Relaxed structures from a DFT study of Cu substituting for Al at the Σ3 (111)[1-10] symmetric tilt grain boundary in CsCl-type IrAl

They can include metastable forms and reference structures, such as a clean host or a free molecule. Learned potentials proposed many of the starting structures, and made any amorphous part.

A periodic cell (Al63CuIr64), relaxed in r2SCAN with the first 20 atoms held:
128
Lattice="8.4672 0 0 4.2336 7.3328 0 0 0 28.9184" pbc="T T T"
Al 3.175 0.611 0
Al 7.409 0.611 0
Al 5.292 4.277 0
Al 9.526 4.277 0
Ir 3.175 3.055 1.289
Ir 7.409 3.055 1.289
Ir 5.292 6.722 1.289
Ir 9.526 6.722 1.289
Al 1.058 1.833 1.959
Al 5.292 1.833 1.959
Al 3.175 5.5 1.959
Al 7.409 5.5 1.959
Al 1.058 1.833 26.959
Al 5.292 1.833 26.959
Al 3.175 5.5 26.959
Al 7.409 5.5 26.959
Ir 3.175 3.055 27.63
Ir 7.409 3.055 27.63
Ir 5.292 6.722 27.63
Ir 9.526 6.722 27.63
Ir 3.175 0.611 2.973
Ir 7.409 0.611 2.973
Ir 5.292 4.278 2.973
Ir 9.526 4.278 2.973
Al 3.176 3.056 3.789
Al 7.41 3.056 3.788
Al 5.293 6.722 3.788
Al 9.527 6.722 3.788
Ir 1.06 1.834 4.667
Ir 5.293 1.834 4.667
Ir 3.176 5.5 4.667
Ir 7.41 5.5 4.667
Al 3.177 0.613 5.497
Al 7.411 0.612 5.496
Al 5.293 4.278 5.497
Al 9.528 4.278 5.497
Ir 3.177 3.057 6.385
Ir 7.411 3.056 6.383
Ir 5.294 6.723 6.383
Ir 9.528 6.723 6.383
Al 1.062 1.835 7.239
Al 5.294 1.835 7.239
Al 3.178 5.5 7.239
Al 7.411 5.501 7.237
Ir 3.178 0.613 8.09
Ir 7.412 0.613 8.09
Ir 5.294 4.279 8.089
Ir 9.529 4.279 8.09
Al 3.178 3.057 8.988
Al 7.412 3.058 8.977
Al 5.296 6.723 8.977
Al 9.528 6.723 8.977
Ir 1.064 1.837 9.809
Ir 5.294 1.836 9.809
Ir 3.179 5.499 9.809
Ir 7.413 5.502 9.805
Al 3.179 0.611 10.686
Al 7.412 0.613 10.678
Al 5.298 4.281 10.686
Al 9.527 4.281 10.686
Ir 3.18 3.058 11.516
Ir 7.413 3.056 11.493
Ir 5.295 6.725 11.493
Ir 9.531 6.725 11.492
Al 1.078 1.844 12.535
Al 5.281 1.844 12.536
Al 3.179 5.484 12.536
Al 7.413 5.502 12.504
Ir 3.18 0.584 13.191
Ir 7.414 0.614 13.156
Ir 5.322 4.295 13.192
Ir 9.505 4.295 13.192
Al 7.418 3.014 14.459
Cu 3.185 3.06 14.459
Al 5.261 6.75 14.459
Al 9.575 6.75 14.459
Ir 3.18 0.584 15.727
Ir 5.322 4.295 15.727
Ir 9.505 4.295 15.727
Ir 7.414 0.614 15.763
Al 1.078 1.844 16.384
Al 5.28 1.844 16.383
Al 3.179 5.484 16.383
Al 7.413 5.502 16.415
Ir 3.179 3.058 17.403
Ir 7.413 3.056 17.426
Ir 5.294 6.725 17.426
Ir 9.531 6.725 17.426
Al 3.179 0.611 18.233
Al 7.412 0.613 18.241
Al 5.298 4.281 18.233
Al 9.527 4.281 18.233
Ir 1.064 1.837 19.109
Ir 5.294 1.836 19.109
Ir 3.179 5.499 19.109
Ir 7.412 5.502 19.114
Al 3.178 3.057 19.931
Al 7.412 3.058 19.942
Al 5.295 6.723 19.942
Al 9.528 6.723 19.942
Ir 3.178 0.613 20.829
Ir 7.412 0.613 20.829
Ir 5.294 4.279 20.829
Ir 9.529 4.279 20.829
Al 1.062 1.835 21.679
Al 5.293 1.835 21.679
Al 3.178 5.5 21.679
Al 7.411 5.501 21.682
Ir 3.177 3.057 22.534
Ir 7.411 3.056 22.536
Ir 5.294 6.723 22.536
Ir 9.528 6.723 22.536
Al 3.177 0.613 23.422
Al 7.41 0.612 23.423
Al 5.293 4.278 23.422
Al 9.528 4.278 23.422
Ir 1.06 1.834 24.252
Ir 5.293 1.834 24.252
Ir 3.176 5.5 24.252
Ir 7.41 5.5 24.252
Al 3.176 3.056 25.13
Al 7.41 3.056 25.131
Al 5.293 6.723 25.131
Al 9.527 6.722 25.131
Ir 3.175 0.611 25.945
Ir 7.409 0.611 25.946
Ir 5.292 4.278 25.946
Ir 9.526 4.278 25.946

A periodic cell (Al63CuIr64), relaxed in r2SCAN with the first 20 atoms held:
128
Lattice="8.4672 0 0 4.2336 7.3328 0 0 0 28.9184" pbc="T T T"
Al 3.175 0.611 0
Al 7.409 0.611 0
Al 5.292 4.277 0
Al 9.526 4.277 0
Ir 3.175 3.055 1.289
Ir 7.409 3.055 1.289
Ir 5.292 6.722 1.289
Ir 9.526 6.722 1.289
Al 1.058 1.833 1.959
Al 5.292 1.833 1.959
Al 3.175 5.5 1.959
Al 7.409 5.5 1.959
Al 1.058 1.833 26.959
Al 5.292 1.833 26.959
Al 3.175 5.5 26.959
Al 7.409 5.5 26.959
Ir 3.175 3.055 27.63
Ir 7.409 3.055 27.63
Ir 5.292 6.722 27.63
Ir 9.526 6.722 27.63
Ir 3.175 0.612 2.971
Ir 7.409 0.611 2.971
Ir 5.292 4.278 2.971
Ir 9.526 4.277 2.971
Al 3.175 3.055 3.787
Al 7.41 3.056 3.788
Al 5.293 6.723 3.788
Al 9.526 6.722 3.786
Ir 1.059 1.834 4.667
Ir 5.293 1.834 4.662
Ir 3.176 5.5 4.662
Ir 7.409 5.5 4.662
Al 3.175 0.612 5.495
Al 7.41 0.612 5.495
Al 5.293 4.278 5.496
Al 9.526 4.278 5.495
Ir 3.175 3.056 6.38
Ir 7.411 3.056 6.38
Ir 5.293 6.724 6.38
Ir 9.527 6.723 6.374
Al 5.293 1.836 7.232
Al 3.178 5.5 7.232
Al 7.409 5.5 7.232
Al 1.06 1.834 7.251
Ir 3.181 0.61 8.082
Ir 7.407 0.61 8.082
Ir 5.294 4.279 8.087
Ir 9.527 4.283 8.082
Al 3.176 3.056 8.981
Al 7.411 3.056 8.981
Al 5.294 6.724 8.981
Al 9.527 6.723 8.97
Ir 1.06 1.835 9.8
Ir 5.294 1.832 9.795
Ir 7.413 5.503 9.795
Ir 11.642 5.503 9.795
Al 3.162 0.622 10.681
Al 7.426 0.622 10.681
Al 5.294 4.279 10.685
Al 9.528 4.261 10.681
Ir 3.183 3.061 11.506
Ir 7.406 3.06 11.506
Ir 5.294 6.718 11.506
Ir 9.528 6.724 11.473
Al 5.294 1.835 12.487
Al 3.178 5.501 12.487
Al 7.412 5.502 12.488
Cu 1.06 1.835 12.559
Ir 3.212 0.595 13.17
Ir 7.376 0.593 13.171
Ir 5.296 4.28 13.185
Ir 9.529 4.318 13.17
Al 3.162 3.049 14.419
Al 7.439 3.048 14.419
Al 9.532 6.726 14.382
Al 5.3 6.753 14.419
Ir 3.168 0.619 15.738
Ir 7.419 0.619 15.738
Ir 5.294 4.281 15.74
Ir 9.528 4.27 15.738
Al 1.059 1.836 16.409
Al 5.293 1.836 16.406
Al 3.177 5.502 16.406
Al 7.41 5.502 16.407
Ir 3.176 3.058 17.425
Ir 7.41 3.058 17.424
Ir 5.293 6.724 17.424
Ir 9.527 6.724 17.418
Al 3.176 0.613 18.236
Al 7.409 0.613 18.236
Al 5.292 4.279 18.236
Al 9.526 4.28 18.236
Ir 1.059 1.835 19.115
Ir 5.293 1.835 19.114
Ir 3.176 5.502 19.114
Ir 7.41 5.502 19.114
Al 3.175 3.057 19.943
Al 7.409 3.057 19.943
Al 5.292 6.724 19.943
Al 9.526 6.724 19.941
Ir 3.176 0.613 20.831
Ir 7.409 0.613 20.831
Ir 5.292 4.279 20.831
Ir 9.526 4.279 20.831
Al 1.058 1.835 21.683
Al 5.292 1.834 21.683
Al 7.409 5.501 21.683
Al 11.642 5.501 21.683
Ir 3.175 3.057 22.537
Ir 7.409 3.057 22.537
Ir 5.292 6.723 22.537
Ir 9.526 6.723 22.537
Al 3.175 0.612 23.424
Al 7.409 0.612 23.424
Al 5.292 4.279 23.424
Al 9.525 4.279 23.424
Ir 1.058 1.834 24.253
Ir 5.292 1.834 24.254
Ir 3.175 5.5 24.254
Ir 7.408 5.5 24.253
Al 3.175 3.056 25.132
Al 7.409 3.056 25.132
Al 5.292 6.722 25.132
Al 9.526 6.722 25.131
Ir 3.175 0.611 25.947
Ir 7.408 0.611 25.947
Ir 5.292 4.278 25.947
Ir 9.525 4.278 25.947

A periodic cell (Al63CuIr64), relaxed in r2SCAN with the first 20 atoms held:
128
Lattice="8.4672 0 0 4.2336 7.3328 0 0 0 28.9184" pbc="T T T"
Al 3.175 0.611 0
Al 7.409 0.611 0
Al 5.292 4.277 0
Al 9.526 4.277 0
Ir 3.175 3.055 1.289
Ir 7.409 3.055 1.289
Ir 5.292 6.722 1.289
Ir 9.526 6.722 1.289
Al 1.058 1.833 1.959
Al 5.292 1.833 1.959
Al 3.175 5.5 1.959
Al 7.409 5.5 1.959
Al 1.058 1.833 26.959
Al 5.292 1.833 26.959
Al 3.175 5.5 26.959
Al 7.409 5.5 26.959
Ir 3.175 3.055 27.63
Ir 7.409 3.055 27.63
Ir 5.292 6.722 27.63
Ir 9.526 6.722 27.63
Ir 3.175 0.612 2.967
Ir 7.41 0.612 2.967
Ir 5.293 4.278 2.967
Ir 9.526 4.277 2.967
Al 3.176 3.056 3.786
Al 7.411 3.056 3.786
Al 5.293 6.723 3.786
Al 9.527 6.723 3.784
Ir 1.06 1.834 4.664
Ir 5.294 1.835 4.656
Ir 3.178 5.5 4.656
Ir 7.41 5.5 4.656
Al 3.177 0.613 5.491
Al 7.412 0.613 5.491
Al 5.294 4.279 5.494
Al 9.528 4.278 5.491
Ir 3.177 3.056 6.374
Ir 7.413 3.057 6.374
Ir 5.295 6.725 6.374
Ir 9.528 6.723 6.364
Al 5.295 1.837 7.226
Al 3.18 5.5 7.226
Al 7.41 5.5 7.226
Al 1.062 1.835 7.256
Ir 3.184 0.611 8.071
Ir 7.408 0.611 8.071
Ir 5.296 4.28 8.081
Ir 9.529 4.285 8.071
Al 3.177 3.056 8.978
Al 7.416 3.056 8.979
Al 5.296 6.727 8.979
Al 9.53 6.724 8.958
Ir 1.063 1.836 9.793
Ir 5.297 1.828 9.781
Ir 7.42 5.506 9.781
Ir 11.641 5.506 9.781
Al 3.149 0.632 10.676
Al 7.444 0.632 10.677
Al 9.531 4.245 10.676
Al 5.297 4.28 10.678
Ir 3.179 3.058 11.493
Ir 7.417 3.057 11.495
Ir 5.297 6.728 11.495
Ir 9.531 6.725 11.458
Al 5.297 1.828 12.449
Al 7.422 5.507 12.45
Al 11.641 5.507 12.449
Ir 3.204 0.602 13.152
Ir 7.389 0.6 13.155
Ir 5.299 4.281 13.156
Ir 9.532 4.307 13.152
Cu 1.062 1.836 14.136
Al 9.532 6.726 14.311
Al 3.275 3.114 14.389
Al 7.324 3.118 14.395
Al 5.304 6.618 14.393
Ir 3.13 0.638 15.723
Ir 7.454 0.638 15.723
Ir 9.526 4.227 15.723
Ir 5.292 4.279 15.778
Al 5.292 1.822 16.389
Al 7.419 5.507 16.389
Al 11.631 5.507 16.389
Al 9.525 1.834 16.581
Ir 3.178 3.058 17.441
Ir 7.405 3.059 17.442
Ir 5.292 6.719 17.442
Ir 9.526 6.723 17.377
Al 3.179 0.609 18.232
Al 7.404 0.609 18.232
Al 9.525 4.283 18.232
Al 5.291 4.278 18.256
Ir 5.292 1.826 19.113
Ir 7.415 5.504 19.113
Ir 11.635 5.504 19.113
Ir 9.525 1.834 19.15
Al 9.525 6.722 19.932
Al 3.176 3.057 19.952
Al 7.406 3.057 19.953
Al 5.291 6.72 19.953
Ir 3.176 0.611 20.835
Ir 7.407 0.611 20.835
Ir 5.291 4.278 20.835
Ir 9.525 4.279 20.835
Al 5.291 1.831 21.685
Al 9.525 1.834 21.704
Al 7.411 5.502 21.685
Al 11.639 5.502 21.685
Ir 3.176 3.057 22.541
Ir 7.406 3.057 22.541
Ir 5.291 6.72 22.541
Ir 9.525 6.722 22.538
Al 3.176 0.611 23.426
Al 7.407 0.611 23.426
Al 5.291 4.278 23.429
Al 9.525 4.279 23.426
Ir 1.058 1.833 24.259
Ir 5.291 1.833 24.256
Ir 7.408 5.5 24.256
Ir 11.642 5.5 24.256
Al 3.175 3.056 25.134
Al 7.408 3.056 25.134
Al 5.292 6.721 25.134
Al 9.525 6.722 25.132
Ir 3.175 0.611 25.948
Ir 7.408 0.611 25.948
Ir 5.291 4.277 25.949
Ir 9.525 4.278 25.948

A slab (Al63CuIr64), relaxed in r2SCAN with the first 20 atoms held:
128
Lattice="8.4672 0 0 4.2336 7.3328 0 0 0 40.12" pbc="T T F"
Al 5.289 1.839 17.598
Al 9.523 1.839 17.598
Al 7.406 5.506 17.598
Al 11.639 5.506 17.598
Ir 3.172 3.061 18.259
Ir 7.406 3.061 18.259
Ir 5.289 6.728 18.259
Ir 9.523 6.728 18.259
Al 3.172 0.617 19.563
Al 7.406 0.617 19.563
Al 5.289 4.283 19.563
Al 9.523 4.283 19.563
Ir 3.172 3.061 20.841
Ir 7.406 3.061 20.841
Ir 5.289 6.728 20.841
Ir 9.523 6.728 20.841
Al 5.289 1.839 21.519
Al 9.523 1.839 21.519
Al 7.406 5.506 21.519
Al 11.639 5.506 21.519
Ir 3.172 0.622 6.493
Ir 7.405 0.622 6.493
Ir 5.289 4.288 6.493
Ir 9.522 4.288 6.493
Al 5.289 1.843 7.069
Al 9.522 1.843 7.069
Al 7.405 5.509 7.069
Al 11.639 5.509 7.069
Ir 3.172 3.064 8.054
Ir 7.405 3.064 8.054
Ir 5.289 6.731 8.054
Ir 9.522 6.731 8.054
Al 3.172 0.62 8.881
Al 7.405 0.62 8.881
Al 5.289 4.286 8.881
Al 9.522 4.286 8.881
Ir 5.289 1.842 9.761
Ir 9.522 1.842 9.761
Ir 7.405 5.508 9.761
Ir 11.639 5.508 9.761
Al 3.172 3.063 10.567
Al 7.406 3.063 10.567
Al 5.289 6.73 10.567
Al 9.522 6.73 10.567
Ir 3.172 0.619 11.479
Ir 7.406 0.619 11.479
Ir 5.289 4.285 11.479
Ir 9.522 4.285 11.479
Al 5.289 1.841 12.321
Al 9.522 1.841 12.321
Al 7.406 5.507 12.321
Al 11.639 5.507 12.321
Ir 3.172 3.063 13.175
Ir 7.406 3.063 13.175
Ir 5.289 6.729 13.175
Ir 9.523 6.729 13.175
Al 3.172 0.618 14.06
Al 7.406 0.618 14.06
Al 5.289 4.285 14.061
Al 9.523 4.285 14.06
Ir 5.289 1.841 14.89
Ir 9.523 1.84 14.89
Ir 7.406 5.507 14.89
Ir 11.639 5.507 14.89
Al 3.172 3.062 15.764
Al 7.406 3.062 15.764
Al 5.289 6.728 15.764
Al 9.523 6.728 15.764
Ir 3.172 0.618 16.581
Ir 7.406 0.619 16.581
Ir 5.289 4.285 16.582
Ir 9.523 4.285 16.581
Ir 3.172 0.617 22.522
Ir 7.406 0.617 22.522
Ir 5.289 4.284 22.521
Ir 9.522 4.284 22.522
Al 3.171 3.06 23.339
Al 7.406 3.06 23.339
Al 5.289 6.727 23.339
Al 9.522 6.727 23.339
Ir 5.288 1.839 24.213
Ir 9.522 1.839 24.216
Ir 7.405 5.505 24.213
Ir 11.639 5.505 24.213
Al 3.171 0.616 25.048
Al 7.405 0.616 25.048
Al 5.288 4.282 25.049
Al 9.522 4.282 25.048
Ir 3.171 3.06 25.924
Ir 7.405 3.06 25.924
Ir 5.288 6.727 25.924
Ir 9.522 6.726 25.922
Al 5.288 1.838 26.791
Al 9.521 1.838 26.805
Al 7.405 5.504 26.791
Al 11.638 5.504 26.791
Ir 3.174 0.614 27.629
Ir 7.402 0.614 27.629
Ir 5.288 4.282 27.635
Ir 9.521 4.285 27.629
Al 3.17 3.059 28.508
Al 7.405 3.059 28.508
Al 5.288 6.727 28.508
Al 9.521 6.726 28.512
Ir 5.287 1.831 29.344
Ir 9.521 1.837 29.346
Ir 7.41 5.507 29.344
Ir 11.632 5.507 29.344
Al 3.158 0.623 30.261
Al 7.416 0.623 30.26
Al 5.287 4.282 30.262
Al 9.521 4.267 30.261
Ir 3.173 3.061 31.011
Ir 7.402 3.061 31.011
Ir 5.287 6.724 31.011
Ir 9.521 6.726 31.018
Al 5.287 1.837 32.147
Al 7.405 5.505 32.145
Al 11.636 5.506 32.143
Cu 9.521 1.839 32.174
Ir 3.186 0.608 32.74
Ir 7.388 0.608 32.74
Ir 5.287 4.283 32.745
Ir 9.521 4.301 32.741
Al 3.148 3.047 33.58
Al 7.426 3.047 33.58
Al 9.521 6.727 33.605
Al 5.287 6.752 33.58

A slab (Al63CuIr64), relaxed in r2SCAN with the first 20 atoms held:
128
Lattice="8.4672 0 0 4.2336 7.3328 0 0 0 40.12" pbc="T T F"
Al 5.289 1.839 17.598
Al 9.523 1.839 17.598
Al 7.406 5.506 17.598
Al 11.639 5.506 17.598
Ir 3.172 3.061 18.259
Ir 7.406 3.061 18.259
Ir 5.289 6.728 18.259
Ir 9.523 6.728 18.259
Al 3.172 0.617 19.563
Al 7.406 0.617 19.563
Al 5.289 4.283 19.563
Al 9.523 4.283 19.563
Ir 3.172 3.061 20.841
Ir 7.406 3.061 20.841
Ir 5.289 6.728 20.841
Ir 9.523 6.728 20.841
Al 5.289 1.839 21.519
Al 9.523 1.839 21.519
Al 7.406 5.506 21.519
Al 11.639 5.506 21.519
Ir 3.172 0.619 6.493
Ir 7.406 0.62 6.493
Ir 5.289 4.285 6.493
Ir 9.523 4.287 6.493
Al 5.289 1.84 7.069
Al 9.523 1.841 7.069
Al 7.405 5.507 7.069
Al 11.64 5.507 7.069
Ir 3.172 3.063 8.054
Ir 7.406 3.062 8.054
Ir 5.289 6.729 8.054
Ir 9.523 6.729 8.054
Al 3.172 0.618 8.881
Al 7.406 0.618 8.881
Al 5.289 4.284 8.881
Al 9.523 4.284 8.881
Ir 5.289 1.84 9.761
Ir 9.523 1.84 9.761
Ir 7.406 5.506 9.761
Ir 11.639 5.506 9.761
Al 3.172 3.061 10.567
Al 7.406 3.061 10.567
Al 5.289 6.728 10.567
Al 9.523 6.728 10.567
Ir 3.172 0.617 11.479
Ir 7.406 0.617 11.479
Ir 5.289 4.284 11.479
Ir 9.523 4.284 11.479
Al 5.289 1.839 12.321
Al 9.523 1.839 12.321
Al 7.406 5.506 12.321
Al 11.639 5.506 12.321
Ir 3.172 3.061 13.175
Ir 7.406 3.061 13.175
Ir 5.289 6.728 13.175
Ir 9.523 6.728 13.175
Al 3.172 0.617 14.061
Al 7.406 0.617 14.061
Al 5.289 4.284 14.061
Al 9.523 4.284 14.061
Ir 5.289 1.84 14.89
Ir 9.523 1.84 14.89
Ir 7.406 5.506 14.89
Ir 11.639 5.506 14.89
Al 3.172 3.062 15.764
Al 7.406 3.062 15.764
Al 5.289 6.728 15.764
Al 9.523 6.728 15.764
Ir 3.172 0.618 16.581
Ir 7.406 0.618 16.581
Ir 5.289 4.284 16.582
Ir 9.523 4.284 16.582
Ir 3.172 0.617 22.522
Ir 7.406 0.617 22.522
Ir 5.289 4.283 22.522
Ir 9.523 4.283 22.522
Al 3.172 3.06 23.34
Al 7.406 3.06 23.338
Al 5.289 6.726 23.338
Al 9.523 6.726 23.338
Ir 5.289 1.838 24.215
Ir 9.523 1.838 24.215
Ir 7.406 5.504 24.215
Ir 11.639 5.504 24.215
Al 3.172 0.616 25.048
Al 7.406 0.615 25.048
Al 5.288 4.28 25.048
Al 9.524 4.28 25.048
Ir 3.172 3.058 25.929
Ir 7.406 3.059 25.924
Ir 5.29 6.724 25.924
Ir 9.522 6.724 25.924
Al 5.288 1.836 26.793
Al 9.523 1.836 26.793
Al 7.406 5.502 26.793
Al 11.639 5.501 26.793
Ir 3.172 0.615 27.633
Ir 7.406 0.613 27.632
Ir 5.287 4.278 27.633
Ir 9.525 4.278 27.633
Al 3.172 3.057 28.529
Al 7.406 3.058 28.506
Al 5.29 6.723 28.506
Al 9.522 6.723 28.506
Ir 5.296 1.83 29.351
Ir 9.516 1.83 29.351
Ir 7.406 5.501 29.352
Ir 11.639 5.51 29.351
Al 3.172 0.612 30.253
Al 7.406 0.613 30.269
Al 5.29 4.28 30.253
Al 9.522 4.28 30.253
Ir 7.406 3.05 31.012
Ir 3.172 3.057 31.018
Ir 5.283 6.727 31.013
Ir 9.529 6.727 31.013
Al 1.072 1.845 32.154
Al 5.272 1.845 32.154
Al 3.172 5.483 32.155
Al 7.406 5.502 32.154
Ir 3.172 0.591 32.727
Ir 5.31 4.292 32.726
Ir 9.502 4.292 32.726
Ir 7.406 0.614 32.766
Cu 3.172 3.057 33.629
Al 7.406 3.054 33.602
Al 5.287 6.724 33.603
Al 9.524 6.724 33.603

A slab (Al63CuIr64), relaxed in r2SCAN with the first 20 atoms held:
128
Lattice="8.4672 0 0 4.2336 7.3328 0 0 0 40.12" pbc="T T F"
Al 5.289 1.839 17.598
Al 9.523 1.839 17.598
Al 7.406 5.506 17.598
Al 11.639 5.506 17.598
Ir 3.172 3.061 18.259
Ir 7.406 3.061 18.259
Ir 5.289 6.728 18.259
Ir 9.523 6.728 18.259
Al 3.172 0.617 19.563
Al 7.406 0.617 19.563
Al 5.289 4.283 19.563
Al 9.523 4.283 19.563
Ir 3.172 3.061 20.841
Ir 7.406 3.061 20.841
Ir 5.289 6.728 20.841
Ir 9.523 6.728 20.841
Al 5.289 1.839 21.519
Al 9.523 1.839 21.519
Al 7.406 5.506 21.519
Al 11.639 5.506 21.519
Cu 3.173 3.059 5.529
Ir 7.406 0.617 6.48
Ir 3.173 0.685 6.477
Ir 5.231 4.249 6.478
Ir 9.581 4.249 6.478
Al 7.406 5.504 7
Al 5.31 1.827 7.062
Al 9.503 1.827 7.062
Al 11.64 5.527 7.062
Ir 7.406 3.084 8.033
Ir 5.311 6.715 8.032
Ir 9.502 6.715 8.032
Ir 3.173 3.061 8.136
Al 3.173 0.609 8.883
Al 7.406 0.615 8.869
Al 5.296 4.285 8.884
Al 9.517 4.286 8.884
Ir 5.29 1.838 9.756
Ir 9.522 1.837 9.756
Ir 7.406 5.505 9.759
Ir 11.64 5.506 9.757
Al 3.173 3.06 10.61
Al 7.406 3.058 10.556
Al 5.288 6.728 10.556
Al 9.525 6.728 10.556
Ir 3.173 0.613 11.48
Ir 7.406 0.616 11.472
Ir 5.293 4.284 11.479
Ir 9.52 4.284 11.479
Al 5.291 1.837 12.319
Al 9.521 1.837 12.319
Al 7.406 5.505 12.319
Al 11.64 5.507 12.319
Ir 3.173 3.06 13.183
Ir 7.406 3.06 13.174
Ir 5.289 6.727 13.174
Ir 9.524 6.727 13.174
Al 3.172 0.615 14.061
Al 7.406 0.616 14.058
Al 5.291 4.284 14.061
Al 9.522 4.284 14.061
Ir 5.289 1.839 14.89
Ir 9.523 1.839 14.89
Ir 7.406 5.505 14.889
Ir 11.64 5.505 14.89
Al 3.172 3.061 15.767
Al 7.406 3.061 15.763
Al 5.289 6.728 15.763
Al 9.524 6.728 15.763
Ir 3.172 0.617 16.581
Ir 7.406 0.618 16.58
Ir 5.29 4.284 16.582
Ir 9.522 4.284 16.582
Ir 3.172 0.617 22.523
Ir 7.406 0.617 22.523
Ir 5.289 4.283 22.523
Ir 9.523 4.283 22.523
Al 3.172 3.06 23.343
Al 7.406 3.06 23.337
Al 5.29 6.726 23.337
Al 9.523 6.726 23.337
Ir 5.29 1.837 24.216
Ir 9.523 1.837 24.216
Ir 7.406 5.504 24.217
Ir 11.64 5.504 24.215
Al 3.173 0.617 25.047
Al 7.406 0.615 25.048
Al 5.287 4.28 25.047
Al 9.526 4.28 25.047
Ir 3.173 3.058 25.936
Ir 7.406 3.06 25.925
Ir 5.291 6.724 25.925
Ir 9.522 6.724 25.925
Al 5.287 1.837 26.79
Al 9.525 1.837 26.79
Al 7.406 5.502 26.796
Al 11.64 5.499 26.79
Ir 3.173 0.619 27.634
Ir 7.406 0.613 27.633
Ir 5.284 4.276 27.635
Ir 9.528 4.276 27.635
Al 7.406 3.06 28.498
Al 5.293 6.722 28.499
Al 9.52 6.722 28.499
Al 3.173 3.057 28.571
Ir 5.297 1.829 29.352
Ir 9.516 1.829 29.352
Ir 7.407 5.501 29.363
Ir 11.64 5.51 29.351
Al 3.173 0.618 30.241
Al 5.285 4.276 30.241
Al 9.528 4.276 30.241
Al 7.407 0.612 30.273
Ir 7.407 3.033 31.006
Ir 5.27 6.734 31.009
Ir 9.543 6.734 31.009
Ir 3.173 3.057 31.101
Al 1.082 1.85 32.127
Al 5.264 1.85 32.127
Al 3.173 5.47 32.129
Al 7.407 5.502 32.131
Ir 3.173 0.563 32.696
Ir 5.335 4.305 32.695
Ir 9.479 4.305 32.695
Ir 7.407 0.612 32.789
Al 7.407 3.06 33.576
Al 5.293 6.718 33.578
Al 9.52 6.718 33.578
